Relaxed structures from a DFT study of an adlayer of BH on Ru(10-11)

They can include metastable forms and reference structures, such as a clean host or a free molecule. Learned potentials proposed many of the starting structures, and made any amorphous part.

A slab (B21H21Ru56), relaxed in rev-vdW-DF2 with the first 28 atoms held:
98
Lattice="9.7555 0 0 -4.8777 9.4871 0 0 0 22.5" pbc="T T F"
Ru 3.493 0 6
Ru 8.371 1.355 6
Ru 3.493 2.711 6
Ru -1.385 4.066 6
Ru 3.493 5.421 6
Ru -1.385 6.777 6
Ru 3.493 8.132 6
Ru 0.866 0 6.343
Ru 5.743 1.355 6.343
Ru 0.866 2.711 6.343
Ru 5.744 4.066 6.343
Ru 0.866 5.421 6.343
Ru 5.744 6.777 6.343
Ru 0.866 8.132 6.343
Ru 7.241 0 8.058
Ru 2.363 1.355 8.058
Ru 7.241 2.711 8.058
Ru 2.363 4.066 8.058
Ru -2.515 5.421 8.058
Ru 2.363 6.777 8.058
Ru -2.515 8.132 8.058
Ru 4.614 0 8.401
Ru -0.264 1.355 8.401
Ru 4.614 2.711 8.401
Ru -0.264 4.066 8.401
Ru 4.614 5.421 8.401
Ru -0.264 6.777 8.401
Ru 4.614 8.132 8.401
Ru 1.246 0.004 10.082
Ru 6.133 1.371 10.1
Ru 1.25 2.718 10.13
Ru 1.244 5.422 10.126
Ru 6.135 6.768 10.107
Ru 1.244 8.126 10.088
Ru 6.132 4.064 10.16
Ru 8.364 0 10.444
Ru 3.488 1.357 10.437
Ru -1.384 8.122 10.446
Ru -1.385 2.717 10.465
Ru 3.488 4.073 10.462
Ru -1.385 5.412 10.462
Ru 3.497 6.758 10.451
Ru 5.034 0.009 12.093
Ru 0.132 1.317 12.138
Ru 5.034 8.125 12.091
Ru 4.973 2.692 12.173
Ru 0.114 4.094 12.219
Ru 5.023 5.454 12.206
Ru 0.145 6.797 12.151
Ru 2.43 8.134 12.647
Ru -2.446 9.473 12.626
Ru 7.306 1.37 12.688
Ru 2.374 2.674 12.692
Ru 2.438 5.452 12.683
Ru -2.409 6.758 12.685
Ru 7.237 4.019 12.882
B 3.867 1.294 13.448
B -0.872 2.676 13.395
B 3.9 4.087 13.386
B -0.956 8.199 13.441
B 3.888 9.432 13.446
B -0.917 5.461 13.488
B 3.911 6.854 13.473
B 6.2 0.013 13.874
B 1.246 1.269 13.923
B 1.254 6.807 13.91
B -3.567 8.121 13.855
B 5.956 2.556 13.976
B 1.358 4.106 13.962
B 6.204 5.527 13.994
B 7.709 2.431 14.575
B 3.302 8.155 14.621
B -1.568 9.475 14.603
H 4.1 1.066 14.737
H -0.717 2.605 14.675
H 4.013 4.009 14.693
H -0.721 8.425 14.722
H 4.125 9.233 14.734
B 2.857 4.668 14.753
H -0.802 5.452 14.792
B -1.996 6.09 14.819
H 4.133 7.082 14.753
H 5.969 0.023 15.049
H 0.873 1.052 15.041
B 1.996 3.1 15.042
H -3.806 8.12 15.027
H 5.476 2.479 15.075
H 0.752 3.464 15.092
H 5.561 5.02 15.085
H 1.017 6.804 15.085
B 6.818 4.677 15.231
H 7.622 2.117 15.727
H 3.066 5.403 15.683
H -1.773 6.907 15.672
H 2.797 8.153 15.704
H -2.085 9.457 15.682
H 2.341 2.597 16.061
H 6.874 4.207 16.319

A slab (B22H22Ru56), relaxed in rev-vdW-DF2 with the first 28 atoms held:
100
Lattice="9.7555 0 0 -4.8777 9.4871 0 0 0 22.5" pbc="T T F"
Ru 3.493 0 6
Ru 8.371 1.355 6
Ru 3.493 2.711 6
Ru -1.385 4.066 6
Ru 3.493 5.421 6
Ru -1.385 6.777 6
Ru 3.493 8.132 6
Ru 0.866 0 6.343
Ru 5.743 1.355 6.343
Ru 0.866 2.711 6.343
Ru 5.744 4.066 6.343
Ru 0.866 5.421 6.343
Ru 5.744 6.777 6.343
Ru 0.866 8.132 6.343
Ru 7.241 0 8.058
Ru 2.363 1.355 8.058
Ru 7.241 2.711 8.058
Ru 2.363 4.066 8.058
Ru -2.515 5.421 8.058
Ru 2.363 6.777 8.058
Ru -2.515 8.132 8.058
Ru 4.614 0 8.401
Ru -0.264 1.355 8.401
Ru 4.614 2.711 8.401
Ru -0.264 4.066 8.401
Ru 4.614 5.421 8.401
Ru -0.264 6.777 8.401
Ru 4.614 8.132 8.401
Ru 1.25 0.016 10.097
Ru 6.113 1.377 10.12
Ru 6.105 4.052 10.134
Ru 1.243 5.413 10.107
Ru 6.132 6.769 10.091
Ru 1.237 8.13 10.083
Ru 1.248 2.709 10.151
Ru 8.366 0.008 10.438
Ru 3.484 6.756 10.437
Ru -1.397 8.124 10.437
Ru 3.492 1.376 10.466
Ru -1.394 2.712 10.464
Ru 3.476 4.054 10.482
Ru -1.382 5.385 10.454
Ru 0.123 6.792 12.125
Ru 5.025 8.127 12.07
Ru 0.118 9.486 12.093
Ru 0.097 1.351 12.161
Ru 0.138 4.035 12.226
Ru 5.014 5.465 12.156
Ru 4.973 2.697 12.325
Ru 7.273 4.064 12.623
Ru 2.41 5.473 12.583
Ru 7.3 1.372 12.718
Ru -2.433 6.773 12.662
Ru 2.436 8.14 12.666
Ru -2.464 9.476 12.7
Ru 2.389 2.701 12.958
B 3.856 4.234 13.388
B -0.926 5.424 13.389
B 3.919 6.835 13.425
B -0.972 8.144 13.425
B 3.936 9.424 13.443
B 3.91 1.173 13.556
B -0.982 2.731 13.56
B 1.303 6.785 13.803
B 1.317 9.477 13.772
B 1.197 1.234 13.879
B 6.202 5.492 13.888
B -3.6 8.082 13.855
B 6.288 2.766 14.084
B 1.149 4.062 14.153
B 4.162 2.918 14.378
B 3.332 8.103 14.602
H 4.03 4.239 14.661
H -0.829 5.332 14.697
B -2.024 5.902 14.702
H 4.128 7.005 14.719
H -0.741 8.291 14.734
H 4.158 9.178 14.73
B -1.596 9.326 14.665
H 4.143 0.82 14.829
B 6.89 1.213 14.845
H -0.922 2.731 14.754
B 1.845 5.446 14.779
B 6.741 4.326 14.941
B 1.619 2.525 15.027
H 5.58 4.912 15.027
H 0.985 6.499 15.035
H -3.843 8.038 15.026
H 6.007 0.177 15.056
H 0.87 1.34 15.12
H 6.12 2.128 15.298
H 0.658 3.327 15.251
H 4.253 2.66 15.543
H 7.676 1.054 15.733
H 2.606 5.542 15.709
H -1.915 6.575 15.694
H 2.825 8.096 15.689
H -2.118 9.29 15.742
H 2.231 2.439 16.049
H 7.164 4.109 16.041

A slab (B22H22Ru56), relaxed in rev-vdW-DF2 with the first 28 atoms held:
100
Lattice="9.7555 0 0 -4.8777 9.4871 0 0 0 22.5" pbc="T T F"
Ru 3.493 0 6
Ru 8.371 1.355 6
Ru 3.493 2.711 6
Ru -1.385 4.066 6
Ru 3.493 5.421 6
Ru -1.385 6.777 6
Ru 3.493 8.132 6
Ru 0.866 0 6.343
Ru 5.743 1.355 6.343
Ru 0.866 2.711 6.343
Ru 5.744 4.066 6.343
Ru 0.866 5.421 6.343
Ru 5.744 6.777 6.343
Ru 0.866 8.132 6.343
Ru 7.241 0 8.058
Ru 2.363 1.355 8.058
Ru 7.241 2.711 8.058
Ru 2.363 4.066 8.058
Ru -2.515 5.421 8.058
Ru 2.363 6.777 8.058
Ru -2.515 8.132 8.058
Ru 4.614 0 8.401
Ru -0.264 1.355 8.401
Ru 4.614 2.711 8.401
Ru -0.264 4.066 8.401
Ru 4.614 5.421 8.401
Ru -0.264 6.777 8.401
Ru 4.614 8.132 8.401
Ru 1.249 0.017 10.101
Ru 6.114 1.374 10.142
Ru 1.228 2.709 10.144
Ru 6.118 4.05 10.135
Ru 1.253 5.402 10.108
Ru 6.125 6.774 10.071
Ru 1.245 8.139 10.084
Ru 8.356 0.015 10.445
Ru -1.38 5.397 10.445
Ru 3.484 6.771 10.426
Ru -1.384 8.14 10.428
Ru 3.496 1.382 10.469
Ru 8.353 2.714 10.477
Ru 3.489 4.034 10.473
Ru 4.985 5.455 12.11
Ru 0.139 6.772 12.071
Ru 5.021 8.135 12.06
Ru 0.099 1.357 12.203
Ru 0.111 4.067 12.237
Ru 0.124 9.462 12.153
Ru 4.987 2.704 12.372
Ru -2.427 6.8 12.619
Ru 7.309 1.35 12.738
Ru 2.365 2.703 12.657
Ru 7.291 4.083 12.741
Ru 2.419 5.404 12.74
Ru 2.451 8.127 12.685
Ru -2.46 9.473 12.653
B 3.883 1.247 13.43
B 3.908 4.131 13.429
B -0.977 5.491 13.44
B 3.953 6.82 13.426
B -0.964 8.085 13.431
B 3.957 9.412 13.458
B -0.969 2.762 13.62
B 6.194 5.543 13.76
B 1.306 6.796 13.77
B -3.584 8.121 13.831
B 1.304 9.46 13.828
B 1.272 1.283 13.91
B 1.315 4.01 13.994
B 6.318 2.723 14.082
B -1.576 6.804 14.595
B 3.377 8.094 14.609
B 2.749 0.783 14.734
H 3.968 1.285 14.729
H 4.088 4.411 14.715
H -0.799 5.701 14.741
H 4.188 7.006 14.715
H -0.75 7.883 14.729
H 4.201 9.161 14.74
H -0.855 2.784 14.814
B 4.863 3.391 14.767
B 6.955 1.173 14.883
B 6.496 4.269 14.908
B 1.866 5.503 14.851
H 0.633 1.967 15.003
B 1.839 2.41 14.956
H 5.892 5.459 15.031
H -3.806 8.117 15.005
H 5.982 0.19 15.1
H 1.064 6.589 15.052
H 0.943 4.611 15.165
H 6.273 2.067 15.403
H 2.846 0.094 15.716
H 7.781 0.944 15.716
H 4.421 2.805 15.713
H -2.097 6.821 15.673
H 2.874 8.066 15.697
H 2.602 5.547 15.798
H 7.173 4.273 15.901
H 2.207 2.705 16.053

A slab (B22H22Ru56), relaxed in rev-vdW-DF2 with the first 28 atoms held:
100
Lattice="9.7555 0 0 -4.8777 9.4871 0 0 0 22.5" pbc="T T F"
Ru 3.493 0 6
Ru 8.371 1.355 6
Ru 3.493 2.711 6
Ru -1.385 4.066 6
Ru 3.493 5.421 6
Ru -1.385 6.777 6
Ru 3.493 8.132 6
Ru 0.866 0 6.343
Ru 5.743 1.355 6.343
Ru 0.866 2.711 6.343
Ru 5.744 4.066 6.343
Ru 0.866 5.421 6.343
Ru 5.744 6.777 6.343
Ru 0.866 8.132 6.343
Ru 7.241 0 8.058
Ru 2.363 1.355 8.058
Ru 7.241 2.711 8.058
Ru 2.363 4.066 8.058
Ru -2.515 5.421 8.058
Ru 2.363 6.777 8.058
Ru -2.515 8.132 8.058
Ru 4.614 0 8.401
Ru -0.264 1.355 8.401
Ru 4.614 2.711 8.401
Ru -0.264 4.066 8.401
Ru 4.614 5.421 8.401
Ru -0.264 6.777 8.401
Ru 4.614 8.132 8.401
Ru 1.254 0.02 10.088
Ru 6.113 1.377 10.128
Ru 1.246 2.711 10.127
Ru 6.102 4.051 10.138
Ru 1.252 5.42 10.098
Ru 6.132 6.766 10.095
Ru 1.246 8.135 10.082
Ru 8.375 0.013 10.442
Ru -1.387 5.389 10.444
Ru 3.492 6.767 10.429
Ru -1.391 8.128 10.432
Ru 3.484 1.381 10.475
Ru 8.355 2.704 10.464
Ru 3.479 4.051 10.49
Ru 5.002 0.004 12.091
Ru 0.114 6.796 12.105
Ru 5.036 8.127 12.06
Ru 0.111 1.316 12.179
Ru 0.115 4.076 12.165
Ru 4.997 5.454 12.175
Ru 4.964 2.678 12.349
Ru 7.274 4.049 12.658
Ru 2.394 5.464 12.699
Ru -2.437 6.755 12.654
Ru 2.456 8.148 12.665
Ru -2.454 9.465 12.692
Ru 7.3 1.374 12.755
Ru 2.384 2.668 12.921
B -0.962 2.715 13.442
B 3.865 4.182 13.398
B -0.95 5.439 13.373
B 3.951 6.855 13.429
B -0.962 8.123 13.403
B 3.948 9.425 13.444
B 3.887 1.177 13.581
B 1.272 6.867 13.786
B -3.58 8.06 13.845
B 1.321 9.469 13.781
B 1.279 4.226 13.944
B 6.191 5.475 13.893
B 1.192 1.101 14.011
B 6.257 2.753 14.114
B 3.99 2.87 14.439
B 0.592 2.72 14.458
B 3.377 8.132 14.601
H -0.799 2.735 14.687
H 4.037 4.199 14.672
H -0.836 5.345 14.675
B -2.042 5.906 14.701
H 4.172 7.039 14.72
H -0.703 8.252 14.701
H 4.193 9.194 14.732
B -1.56 9.283 14.655
H 4.162 0.784 14.833
B 1.939 5.615 14.836
B 6.869 1.219 14.875
B 6.732 4.31 14.959
H -3.809 8.007 15.017
H 6.024 0.15 15.074
H 1.046 0.702 15.136
H 5.574 4.872 15.065
H 1.059 6.649 15.066
H 1.089 4.706 15.202
H 6.03 2.1 15.307
H 3.98 2.63 15.62
H 0.681 2.791 15.672
H -1.918 6.575 15.693
H 2.859 8.126 15.683
H -2.061 9.21 15.739
H 7.655 1.105 15.773
H 2.706 5.679 15.753
H 7.197 4.109 16.047

A slab (B22H22Ru56), relaxed in rev-vdW-DF2 with the first 28 atoms held:
100
Lattice="9.7555 0 0 -4.8777 9.4871 0 0 0 22.5" pbc="T T F"
Ru 3.493 0 6
Ru 8.371 1.355 6
Ru 3.493 2.711 6
Ru -1.385 4.066 6
Ru 3.493 5.421 6
Ru -1.385 6.777 6
Ru 3.493 8.132 6
Ru 0.866 0 6.343
Ru 5.743 1.355 6.343
Ru 0.866 2.711 6.343
Ru 5.744 4.066 6.343
Ru 0.866 5.421 6.343
Ru 5.744 6.777 6.343
Ru 0.866 8.132 6.343
Ru 7.241 0 8.058
Ru 2.363 1.355 8.058
Ru 7.241 2.711 8.058
Ru 2.363 4.066 8.058
Ru -2.515 5.421 8.058
Ru 2.363 6.777 8.058
Ru -2.515 8.132 8.058
Ru 4.614 0 8.401
Ru -0.264 1.355 8.401
Ru 4.614 2.711 8.401
Ru -0.264 4.066 8.401
Ru 4.614 5.421 8.401
Ru -0.264 6.777 8.401
Ru 4.614 8.132 8.401
Ru 6.122 1.357 10.104
Ru 1.237 2.709 10.12
Ru 6.116 4.077 10.131
Ru 1.253 5.421 10.114
Ru 6.122 6.779 10.098
Ru 1.239 8.135 10.095
Ru -3.645 9.479 10.133
Ru 3.479 1.363 10.448
Ru -1.388 2.701 10.444
Ru 3.495 4.055 10.453
Ru -1.395 5.415 10.454
Ru 3.494 6.769 10.451
Ru -1.403 8.119 10.45
Ru 3.5 9.485 10.46
Ru 4.959 0.013 12.111
Ru 0.13 6.783 12.122
Ru 0.121 1.349 12.223
Ru 5.002 2.7 12.173
Ru 0.124 4.056 12.162
Ru 5.019 5.426 12.191
Ru 4.979 8.141 12.194
Ru 2.395 2.717 12.604
Ru 7.301 4.013 12.604
Ru 2.365 8.151 12.631
Ru 2.429 0.036 12.72
Ru 7.282 1.359 12.71
Ru 2.444 5.438 12.671
Ru -2.373 6.782 12.779
B 3.918 4.045 13.384
B -0.9 5.401 13.433
B 3.933 1.384 13.545
B 3.853 9.442 13.477
B -0.937 2.685 13.552
B 3.658 6.874 13.604
B -0.848 8.185 13.598
B 1.227 9.484 13.788
B 6.209 2.715 13.932
B 1.32 4.135 13.888
B 6.396 5.343 13.895
B 1.211 6.724 13.873
B 5.432 6.747 13.941
B -3.45 8.223 13.901
B 1.334 1.448 13.975
H 4.057 1.431 14.733
H -0.833 2.714 14.74
H 4.049 3.993 14.681
B 2.846 4.558 14.714
B 3.019 8.254 14.663
B 6.707 1.278 14.835
H -0.782 5.257 14.751
B -1.973 5.821 14.83
H -0.655 8.192 14.781
H 4.011 9.203 14.774
B 1.953 0.061 14.898
B 1.883 3.002 14.925
H 3.643 7.121 14.922
H 5.809 0.284 15.037
H 0.684 3.479 14.983
H 0.938 0.873 15.137
H 5.793 2.18 15.093
B 6.77 4.205 15.056
H 5.398 6.605 15.146
H 1.03 6.705 15.056
H -3.664 8.511 15.188
H 5.702 4.246 15.636
H 2.982 5.221 15.71
H 2.488 8.374 15.729
H 2.704 0.129 15.822
H 7.425 1.238 15.788
H 7.647 3.84 15.785
H -1.907 6.521 15.799
H 2.261 2.68 16.011
